Relaxed structures from a DFT study of an ordered monolayer of the sulfonic acid C10H5F17O3S (R-SO3H → RSO3* + ½ H2, R = 1H,1H,2H,2H-perfluorodecyl) on bare Cu(111)

They can include metastable forms, forms that only their symmetry keeps from distorting, and reference structures, such as a clean host or a free molecule. Many lattices were held, and may come from another functional. Learned potentials proposed many of the starting structures, and made any amorphous part.

A slab (20 C, 40 Cu, 34 F, 8 H, 6 O and 2 S atoms), relaxed in rev-vdW-DF2 with the first 20 atoms held:
110
Lattice="10.07 4.3604 0 -2.5175 4.3604 0 0 0 42" pbc="T T F"
Cu 0 1.453 1
Cu 2.518 1.453 1
Cu -1.259 3.634 1
Cu 1.259 3.634 1
Cu 3.776 3.634 1
Cu 6.294 3.634 1
Cu 2.518 5.814 1
Cu 5.035 5.814 1
Cu 7.553 5.814 1
Cu 6.294 7.994 1
Cu 1.259 0.727 3.055
Cu 0 2.907 3.055
Cu 2.517 2.907 3.055
Cu 5.035 2.907 3.055
Cu 1.259 5.087 3.055
Cu 3.776 5.087 3.055
Cu 6.294 5.087 3.055
Cu 8.811 5.087 3.055
Cu 5.035 7.267 3.055
Cu 7.553 7.267 3.055
Cu 1.258 2.183 5.125
Cu -0.018 4.376 5.15
Cu 2.52 4.372 5.141
Cu 5.024 4.366 5.115
Cu 7.555 4.371 5.134
Cu 3.751 6.54 5.123
Cu 8.796 6.549 5.135
Cu 6.29 6.559 5.129
Cu 3.765 2.182 5.18
Cu 7.548 8.716 5.156
Cu 1.255 3.648 7.137
Cu 6.284 3.627 7.138
Cu 5.021 5.848 7.143
Cu -0.012 1.461 7.154
Cu -1.244 3.632 7.237
Cu 3.796 3.679 7.216
Cu 7.5 5.798 7.189
Cu 2.472 1.469 7.272
Cu 2.523 5.81 7.266
Cu 6.269 8.035 7.258
O -1.118 3.084 9.305
O 4.025 3.684 9.303
O 7.087 5.815 9.266
O 2.46 1.769 9.446
O 2.381 5.76 9.444
O 6.622 8.209 9.573
S 3.792 2.31 9.809
S 7.585 7.113 9.794
C 7.765 6.84 11.549
C 3.789 2.444 11.587
H 8.166 5.818 11.633
H 5.945 2.77 11.749
H -0.375 3.446 11.732
H 2.845 2.944 11.849
H 4.968 4.264 11.783
H 1.246 5.772 11.965
H 6.75 6.867 11.974
C 5.004 3.214 12.113
H -1.751 4.533 12.062
C -1.373 3.506 12.191
C 4.98 3.146 13.632
C -1.273 3.205 13.675
F 7.293 3.634 13.822
F -0.89 1.886 13.857
F 0.991 3.831 13.903
F 5.849 5.309 14.025
F 2.616 6.191 14.029
F 1.965 1.051 14.145
F 3.754 3.574 14.092
C 6.076 3.995 14.346
F 7.563 7.717 14.262
C -0.247 4.105 14.43
C 6.12 3.838 15.911
C -0.208 3.922 15.987
F 0.017 2.6 16.25
F 8.385 4.523 16.171
F 3.924 6.899 16.186
F 2.108 4.375 16.288
F 3.206 1.722 16.436
F 4.874 4.103 16.395
F 6.802 6.065 16.418
F -1.431 4.273 16.473
C 0.883 4.764 16.738
C 7.138 4.765 16.666
C 7.161 4.552 18.227
C 0.849 4.605 18.304
F 7.461 3.245 18.487
F 1.043 3.285 18.603
F 3.165 5.104 18.609
F 9.451 5.13 18.558
F 5.918 4.829 18.715
F 7.948 6.761 18.706
F 4.227 2.411 18.809
F -0.379 4.988 18.753
C 8.199 5.448 18.994
C 1.929 5.448 19.07
C 1.919 5.252 20.625
C 8.171 5.283 20.553
F 2.2 3.947 20.912
F 8.411 3.977 20.871
F 0.411 1.452 20.976
F 6.944 5.639 21.024
F 4.214 5.862 21
F -1.037 3.102 21.102
F 0.686 5.561 21.116
F 5.224 3.084 21.241
C -0.847 1.783 21.328
C 2.955 6.126 21.406
F 2.852 5.83 22.721
F 9.067 5.906 22.651

A slab (20 C, 40 Cu, 34 F, 8 H, 6 O and 2 S atoms), relaxed in rev-vdW-DF2 with the first 20 atoms held:
110
Lattice="10.07 4.3604 0 -2.5175 4.3604 0 0 0 42" pbc="T T F"
Cu 0 1.453 1
Cu 2.518 1.453 1
Cu -1.259 3.634 1
Cu 1.259 3.634 1
Cu 3.776 3.634 1
Cu 6.294 3.634 1
Cu 2.518 5.814 1
Cu 5.035 5.814 1
Cu 7.553 5.814 1
Cu 6.294 7.994 1
Cu 1.259 0.727 3.055
Cu 0 2.907 3.055
Cu 2.517 2.907 3.055
Cu 5.035 2.907 3.055
Cu 1.259 5.087 3.055
Cu 3.776 5.087 3.055
Cu 6.294 5.087 3.055
Cu 8.811 5.087 3.055
Cu 5.035 7.267 3.055
Cu 7.553 7.267 3.055
Cu 1.255 2.204 5.115
Cu 3.783 2.199 5.121
Cu 0.01 4.373 5.113
Cu 10.056 4.371 5.095
Cu 8.79 6.549 5.122
Cu 2.526 4.355 5.151
Cu 5.028 4.36 5.207
Cu 7.533 4.378 5.157
Cu 6.279 6.536 5.162
Cu 3.793 6.557 5.157
Cu 0.005 1.467 7.148
Cu 2.501 1.471 7.135
Cu -1.277 3.685 7.144
Cu 2.514 5.81 7.141
Cu 1.21 3.657 7.217
Cu 6.314 8.035 7.161
Cu 3.766 3.611 7.299
Cu 6.323 3.619 7.268
Cu 5.015 5.814 7.28
Cu 7.595 5.88 7.252
O 1.127 3.788 9.233
O 3.425 2.9 9.26
O 6.617 3.746 9.348
O 5.066 5.644 9.398
O 7.503 6.044 9.357
H 1.79 0.885 9.841
S 6.399 5.143 9.8
S 2.215 3.206 10.091
C 1.554 1.614 10.633
H 0.467 1.77 10.685
O 2.484 4.024 11.255
C 6.496 5.138 11.579
H 5.71 3.114 11.782
H 7.554 4.922 11.797
F -0.935 3.241 11.872
H 0.674 5.281 11.906
H 6.276 6.171 11.893
C 2.132 1.213 11.986
H 4.499 4.39 12.071
C 5.554 4.114 12.219
F 0.001 0.279 12.525
C -1.153 4.411 12.584
H 2.056 2.062 12.681
C 5.861 4.051 13.705
F 7.174 3.658 13.888
F 2.561 6.188 13.936
F 0.566 3.753 14.063
C -0.744 4.161 14.073
F 5.731 5.307 14.263
F 8.595 6.271 14.252
F 3.652 3.48 14.353
C 4.95 3.068 14.509
F 1.698 1.005 14.718
F 7.173 7.875 14.842
C -1.594 3.122 14.878
C 5.271 2.959 16.046
F 4.035 6.874 16.177
F 1.868 5.118 16.313
F 0.125 2.55 16.433
C -1.174 2.961 16.386
F 5.172 4.209 16.587
F 8.137 5.074 16.611
F 3.053 2.476 16.784
C 4.33 2.004 16.869
F -1.277 4.183 16.986
F 6.715 6.699 17.14
C 8.017 6.3 17.198
C 2.195 6.247 18.394
F 3.469 5.772 18.488
F 1.312 4.047 18.699
C 8.418 6.167 18.713
F -0.361 1.372 18.786
F 4.655 3.133 18.947
F 7.577 3.941 18.961
F 2.5 1.406 19.17
C 1.263 5.302 19.238
F -1.742 3.036 19.302
C 7.522 5.178 19.535
F 6.232 5.621 19.525
C 1.656 5.19 20.753
F 2.93 4.713 20.857
C 7.931 5.006 21.037
F 0.775 2.978 21.129
F 9.189 4.533 21.156
F 4.112 2.065 21.33
F 7.08 4.118 21.602
C 0.741 4.244 21.602
F -0.537 4.677 21.612
F 7.837 6.178 21.704
F 1.205 4.238 22.874

A slab (20 C, 40 Cu, 34 F, 8 H, 6 O and 2 S atoms), relaxed in rev-vdW-DF2 with the first 20 atoms held:
110
Lattice="10.07 4.3604 0 -2.5175 4.3604 0 0 0 42" pbc="T T F"
Cu 0 1.453 1
Cu 2.518 1.453 1
Cu -1.259 3.634 1
Cu 1.259 3.634 1
Cu 3.776 3.634 1
Cu 6.294 3.634 1
Cu 2.518 5.814 1
Cu 5.035 5.814 1
Cu 7.553 5.814 1
Cu 6.294 7.994 1
Cu 1.259 0.727 3.055
Cu 0 2.907 3.055
Cu 2.517 2.907 3.055
Cu 5.035 2.907 3.055
Cu 1.259 5.087 3.055
Cu 3.776 5.087 3.055
Cu 6.294 5.087 3.055
Cu 8.811 5.087 3.055
Cu 5.035 7.267 3.055
Cu 7.553 7.267 3.055
Cu 1.269 2.199 5.125
Cu 3.781 2.173 5.143
Cu 0.002 4.38 5.122
Cu 2.524 4.374 5.12
Cu 5.053 4.375 5.149
Cu 10.051 4.371 5.124
Cu 8.798 6.551 5.094
Cu 7.54 4.356 5.165
Cu 3.773 6.54 5.194
Cu 6.278 6.56 5.157
Cu -0.019 1.506 7.141
Cu -1.256 3.646 7.144
Cu 3.786 3.623 7.133
Cu 2.469 1.481 7.214
Cu 1.256 3.654 7.179
Cu 7.575 5.852 7.165
Cu 6.28 3.625 7.278
Cu 2.513 5.799 7.26
Cu 5.066 5.79 7.254
Cu 6.335 8.058 7.265
O 2.038 4.754 9.138
O 2.298 1.364 9.246
O 5.356 5.879 9.337
O 6.288 3.386 9.414
O 8.72 3.831 9.378
H 0.405 2.8 9.843
S 5.114 7.267 9.807
S 0.889 5.113 10.048
C 0.222 3.542 10.637
H -0.858 3.72 10.735
O 1.266 5.923 11.187
C 5.212 7.231 11.586
H 4.404 5.208 11.722
H 1.908 2.848 11.847
H 6.272 7.016 11.798
F 0.306 0.814 11.892
H 7.505 3.895 11.922
C 0.854 3.146 11.967
H 3.222 6.484 12.105
C 4.276 6.19 12.209
C 0.101 1.991 12.596
F -1.263 2.218 12.562
H 0.811 3.999 12.66
C 4.63 6.053 13.678
F 5.931 5.596 13.797
F 3.806 3.841 13.893
F 1.848 1.35 14.051
C 0.537 1.755 14.08
F 2.415 5.513 14.344
F 4.575 7.288 14.29
F 7.381 8.222 14.285
C 3.707 5.078 14.48
F 0.468 2.963 14.718
C -0.298 0.716 14.901
F 8.465 5.457 14.871
C 4.044 4.953 16.012
F 5.331 4.516 16.123
F 3.177 2.742 16.283
C 0.131 0.569 16.407
F -1.084 4.528 16.45
F 3.943 6.196 16.569
F 6.931 7.04 16.643
C 3.119 3.987 16.841
F 1.839 4.451 16.769
F 0.023 1.793 17.001
F 8.03 4.304 17.18
C 6.815 8.267 17.229
F 4.804 3.412 18.436
C 3.523 3.874 18.362
F 2.677 1.662 18.686
C 7.23 8.135 18.74
F -1.551 3.33 18.802
F 3.461 5.119 18.918
F 6.38 5.915 19
C 2.614 2.92 19.218
F 1.325 3.364 19.158
F 9.674 5.005 19.328
C 6.334 7.154 19.572
F 5.046 7.601 19.569
C 3.021 2.825 20.731
F 4.311 2.392 20.828
F -0.302 4.946 21.122
C 6.751 6.984 21.072
F 8.01 6.514 21.185
F 2.922 4.06 21.304
C 2.144 1.851 21.59
F 0.852 2.243 21.604
F 5.904 6.094 21.641
F 6.658 8.156 21.737
F 2.615 1.867 22.858

A slab (10 C, 24 Cu, 17 F, 4 H, 3 O and 1 S atoms), relaxed in rev-vdW-DF2 with the first 12 atoms held:
59
Lattice="5.035 4.3604 0 -2.5175 4.3604 0 0 0 42" pbc="T T F"
Cu 0 1.453 1
Cu -1.259 3.634 1
Cu 1.259 3.634 1
Cu 3.776 3.634 1
Cu 0 5.814 1
Cu 2.518 5.814 1
Cu 0 2.907 3.055
Cu 2.518 2.907 3.055
Cu -1.259 5.087 3.055
Cu 1.259 5.087 3.055
Cu 3.776 5.087 3.055
Cu 2.518 7.267 3.055
Cu 1.252 2.171 5.126
Cu -0.013 4.352 5.126
Cu 2.532 4.356 5.12
Cu 1.265 6.551 5.127
Cu -1.244 2.177 5.15
Cu 2.519 8.715 5.179
Cu 0.035 1.468 7.237
Cu -1.232 3.612 7.233
Cu 1.273 3.651 7.154
Cu 0.025 5.815 7.16
Cu 2.51 5.809 7.163
Cu 3.74 3.627 7.273
O 0.336 1.42 9.332
O -1.408 3.454 9.299
O 3.747 3.929 9.606
S -2.427 4.402 9.825
H 0.025 4.534 11.14
C -2.115 4.454 11.58
H 1.853 1.715 11.721
C -0.698 4.982 11.842
H 2.786 7.78 11.932
H -0.373 0.73 12.032
F 2.055 4.828 12.911
C -0.282 4.606 13.249
F -0.114 3.229 13.331
F 0.921 6.63 13.538
C 1.044 5.276 13.727
F -1.273 4.942 14.142
F 3.782 5.244 14.943
C 1.421 5.008 15.228
F 1.524 3.657 15.399
F 2.618 7.033 15.556
C 2.748 5.685 15.719
F 0.411 5.484 16.011
F 0.443 1.143 17.101
C 3.102 5.376 17.221
F 3.258 4.026 17.345
F -0.659 3.035 17.452
C -0.622 1.702 17.743
F 2.07 5.783 18.018
C -0.416 1.559 19.293
F 1.376 3.154 19.356
F -0.586 5.387 19.364
F 4.367 4.635 19.68
C 1.021 1.925 19.792
F -1.29 2.391 19.929
F 1.02 1.926 21.144

A slab (10 C, 24 Cu, 17 F, 4 H, 3 O and 1 S atoms), relaxed in rev-vdW-DF2 with the first 12 atoms held:
59
Lattice="5.035 4.3604 0 -2.5175 4.3604 0 0 0 42" pbc="T T F"
Cu 0 1.453 1
Cu -1.259 3.634 1
Cu 1.259 3.634 1
Cu 3.776 3.634 1
Cu 0 5.814 1
Cu 2.518 5.814 1
Cu 0 2.907 3.055
Cu 2.518 2.907 3.055
Cu -1.259 5.087 3.055
Cu 1.259 5.087 3.055
Cu 3.776 5.087 3.055
Cu 2.518 7.267 3.055
Cu -1.246 2.17 5.138
Cu 1.248 2.168 5.142
Cu 2.535 4.348 5.137
Cu 0.005 4.361 5.109
Cu 1.266 6.555 5.137
Cu 5.026 4.365 5.165
Cu -1.235 3.638 7.155
Cu 1.265 3.65 7.175
Cu 0.011 5.798 7.173
Cu 2.52 5.81 7.166
Cu 0.016 1.474 7.292
Cu 3.773 3.615 7.296
O -0.002 1.465 9.305
O 4.011 3.573 9.302
S 4.371 4.761 10.15
H -1.078 3.797 10.562
O 3.282 5.273 10.945
C -1.876 4.171 11.224
H 1.438 1.815 11.535
H 2.736 7.68 11.779
C -1.407 5.308 12.13
F 0.829 4.48 12.2
H 0.295 1.273 12.797
C -0.238 4.859 12.986
F 3.003 2.744 13.199
F -0.591 3.754 13.737
F 2.576 5.636 13.992
C 0.23 5.988 13.959
F 1.687 1.892 14.783
C 1.5 5.704 14.832
F 1.892 8.004 15.31
F 1.34 4.502 15.456
F -0.873 2.115 15.943
C 1.788 6.791 15.934
C 3.091 6.542 16.782
F 0.734 6.82 16.797
F -1.529 4.492 17.228
F 2.95 5.345 17.428
F 0.728 3.042 17.858
C -1.651 3.288 17.863
C -0.345 3.058 18.698
F 2.333 7.702 18.732
F 0.082 5.367 19.247
F -0.432 1.856 19.342
C -0.05 4.139 19.792
F 1.116 3.81 20.397
F -1.025 4.172 20.725

A slab (10 C, 24 Cu, 17 F, 4 H, 3 O and 1 S atoms), relaxed in rev-vdW-DF2 with the first 12 atoms held:
59
Lattice="5.035 4.3604 0 -2.5175 4.3604 0 0 0 42" pbc="T T F"
Cu 0 1.453 1
Cu -1.259 3.634 1
Cu 1.259 3.634 1
Cu 3.776 3.634 1
Cu 0 5.814 1
Cu 2.518 5.814 1
Cu 0 2.907 3.055
Cu 2.518 2.907 3.055
Cu -1.259 5.087 3.055
Cu 1.259 5.087 3.055
Cu 3.776 5.087 3.055
Cu 2.518 7.267 3.055
Cu -1.245 2.186 5.146
Cu -2.502 4.361 5.145
Cu 2.522 4.36 5.1
Cu 1.248 6.535 5.126
Cu 1.252 2.168 5.161
Cu -0.01 4.369 5.157
Cu -1.246 3.61 7.244
Cu 3.775 3.646 7.151
Cu 1.281 3.658 7.154
Cu 2.509 5.81 7.154
Cu -0.021 1.447 7.25
Cu 0.028 5.856 7.263
O -0.085 1.198 9.446
O -1.009 3.698 9.357
O -0.171 6.018 9.387
S -1.252 5.089 9.809
C -1.105 5.048 11.591
H 3.107 7.383 11.606
F 3.378 4.282 11.841
H -0.022 4.948 11.75
H 1.108 1.68 11.954
C -1.837 3.892 12.277
C 4.339 4.238 12.824
H -1.225 3.577 13.134
F 1.32 6.337 13.3
F 4.355 5.486 13.429
F 1.53 3.476 13.742
C 1.382 7.565 13.913
C 2.546 3.455 14.664
F 2.37 7.533 14.86
F -0.491 5.535 15.098
F 2.616 4.668 15.278
C 2.201 2.366 15.751
F -0.15 2.742 15.751
C 0.912 2.657 16.603
F 0.731 6.618 16.613
F -2.018 4.712 17.083
F 1.072 3.852 17.244
F 3.256 6.182 17.627
C 0.597 1.568 17.696
C -0.728 1.806 18.495
F 1.628 1.54 18.589
F 3.838 3.864 19.029
F -0.654 3.01 19.134
C 3.977 5.089 19.583
F 2.806 5.432 20.166
F -0.099 0.679 20.53

A slab (10 C, 28 Cu, 17 F, 4 H, 3 O and 1 S atoms), relaxed in rev-vdW-DF2 with the first 14 atoms held:
63
Lattice="5.035 4.3604 0 -6.2938 2.1802 0 0 0 42" pbc="T T F"
Cu -2.518 1.453 1
Cu 0 1.453 1
Cu -3.776 3.634 1
Cu -1.259 3.634 1
Cu 1.259 3.634 1
Cu 3.776 3.634 1
Cu 0 5.814 1
Cu -1.259 0.727 3.055
Cu -5.035 2.907 3.055
Cu -2.518 2.907 3.055
Cu 0 2.907 3.055
Cu 2.517 2.907 3.055
Cu -1.259 5.087 3.055
Cu 1.259 5.087 3.055
Cu -3.784 2.155 5.128
Cu -1.244 2.16 5.133
Cu 1.244 2.153 5.138
Cu 2.533 4.337 5.139
Cu -2.516 4.357 5.132
Cu 0.001 4.361 5.136
Cu -1.259 6.525 5.214
Cu -2.497 1.433 7.169
Cu -3.761 3.601 7.164
Cu -1.264 3.612 7.171
Cu 1.271 3.605 7.17
Cu 0.007 1.471 7.298
Cu 3.745 3.589 7.304
Cu 0.042 5.766 7.26
O 0.031 5.806 9.345
O 0.038 1.389 9.447
O 3.867 3.598 9.576
S -1.177 6.506 9.867
H -3.954 2.865 11.115
C -5.961 2.154 11.634
H -0.893 5.451 11.917
C -4.652 2.892 11.968
H -0.552 0.44 12.09
H 1.446 1.766 12.215
F -1.806 3.035 12.606
F 1.459 5.296 12.782
C -3.969 2.215 13.137
C -2.704 2.976 13.647
F -3.085 4.256 13.953
F -4.851 2.086 14.191
F 0.19 3.199 14.433
F -1.548 1.094 14.528
C -1.983 2.341 14.889
C -0.747 3.151 15.429
F -1.15 4.418 15.726
F -2.89 2.221 15.899
F 2.079 3.457 16.277
F 0.323 1.264 16.424
C -0.084 2.531 16.717
C 1.148 3.337 17.27
F 0.723 4.583 17.634
F -1.026 2.484 17.706
F 4.037 3.616 18.149
F -3.976 3.625 18.168
C 1.848 2.68 18.511
C 3.064 3.487 19.08
F 0.942 2.546 19.522
F 2.687 4.714 19.496
F -2.727 4.987 20.135

A slab (10 C, 28 Cu, 17 F, 4 H, 3 O and 1 S atoms), relaxed in rev-vdW-DF2 with the first 14 atoms held:
63
Lattice="5.035 4.3604 0 -6.2938 2.1802 0 0 0 42" pbc="T T F"
Cu -2.518 1.453 1
Cu 0 1.453 1
Cu -3.776 3.634 1
Cu -1.259 3.634 1
Cu 1.259 3.634 1
Cu 3.776 3.634 1
Cu 0 5.814 1
Cu -1.259 0.727 3.055
Cu -5.035 2.907 3.055
Cu -2.518 2.907 3.055
Cu 0 2.907 3.055
Cu 2.517 2.907 3.055
Cu -1.259 5.087 3.055
Cu 1.259 5.087 3.055
Cu -3.784 2.159 5.129
Cu -1.244 2.165 5.131
Cu 1.245 2.159 5.139
Cu 2.537 4.34 5.138
Cu -2.516 4.361 5.13
Cu 0.002 4.368 5.14
Cu -1.256 6.528 5.215
Cu -2.499 1.442 7.166
Cu -3.766 3.6 7.163
Cu -1.262 3.621 7.167
Cu 1.267 3.615 7.174
Cu 0.008 1.481 7.288
Cu 3.746 3.592 7.286
Cu 0.049 5.771 7.288
O -0.068 1.404 9.436
O 3.852 3.564 9.443
O 0.024 5.875 9.444
S -1.247 6.52 9.851
C -6.242 2.177 11.635
F 1.829 3.957 11.556
H -1.55 1.487 11.666
H -5.329 2.742 11.878
H -1.067 5.495 11.949
C -1.165 0.66 12.284
C 2.704 4.086 12.605
F 3.148 2.813 12.926
H -0.827 1.099 13.234
F -0.222 3.681 13.304
F -3.555 1.53 13.523
C 1.91 4.624 13.84
C 0.675 3.797 14.333
F 1.1 2.545 14.674
F 2.792 4.712 14.887
F -0.611 5.631 15.134
F -2.148 3.334 15.176
C -0.079 4.445 15.56
C -1.236 3.571 16.164
F -0.713 2.381 16.583
F 0.819 4.689 16.555
F -4.139 3.332 16.906
F -2.403 5.477 17.032
C -1.973 4.232 17.389
C -3.213 3.425 17.906
F -2.813 2.17 18.264
F -1.083 4.349 18.418
F 1.907 3.119 18.86
C -3.946 4.052 19.14
F -5.013 3.274 19.433
F -3.136 4.102 20.217

A slab (10 C, 28 Cu, 17 F, 4 H, 3 O and 1 S atoms), relaxed in rev-vdW-DF2 with the first 14 atoms held:
63
Lattice="5.035 4.3604 0 -6.2938 2.1802 0 0 0 42" pbc="T T F"
Cu -2.518 1.453 1
Cu 0 1.453 1
Cu -3.776 3.634 1
Cu -1.259 3.634 1
Cu 1.259 3.634 1
Cu 3.776 3.634 1
Cu 0 5.814 1
Cu -1.259 0.727 3.055
Cu -5.035 2.907 3.055
Cu -2.518 2.907 3.055
Cu 0 2.907 3.055
Cu 2.517 2.907 3.055
Cu -1.259 5.087 3.055
Cu 1.259 5.087 3.055
Cu -3.775 2.176 5.133
Cu -1.26 2.18 5.139
Cu 1.275 2.155 5.136
Cu -0.007 4.332 5.133
Cu 2.533 4.338 5.134
Cu -1.271 6.512 5.138
Cu -2.514 4.344 5.216
Cu -2.522 1.429 7.17
Cu 0.004 1.428 7.165
Cu 1.278 3.62 7.17
Cu 0.008 5.777 7.168
Cu -3.808 3.593 7.278
Cu -1.215 3.585 7.292
Cu 3.79 3.655 7.304
O -1.309 3.568 9.437
O -3.774 3.663 9.396
O 3.834 3.57 9.534
S -2.52 4.312 9.869
H -2.107 2.049 11.625
C -2.573 4.18 11.649
H -3.847 2.423 11.705
H 2.929 2.684 11.982
H -1.6 4.542 12.016
C -2.852 2.734 12.059
F 2.253 4.602 13.3
C -2.799 2.607 13.569
F 0.36 5.562 13.941
F -1.503 2.783 14.015
C -3.311 1.23 14.095
F -3.568 3.587 14.162
F 0.968 3.182 15.33
F 3.389 4.842 15.618
C 2.091 5.273 15.586
C 1.177 4.176 16.242
F -3.047 2.056 16.319
F -0.022 4.746 16.564
F 2.788 2.675 17.156
C 1.803 3.542 17.534
F -0.074 2.057 17.609
F 2.351 4.539 18.286
C 0.767 2.764 18.422
F -4.497 2.815 18.741
F 0.031 3.669 19.131
C 1.442 1.761 19.422
F 2.566 2.332 19.95
F -0.679 0.922 20.162
C 0.53 1.324 20.615
F -5.174 2.472 21.259
F 0.359 2.336 21.492
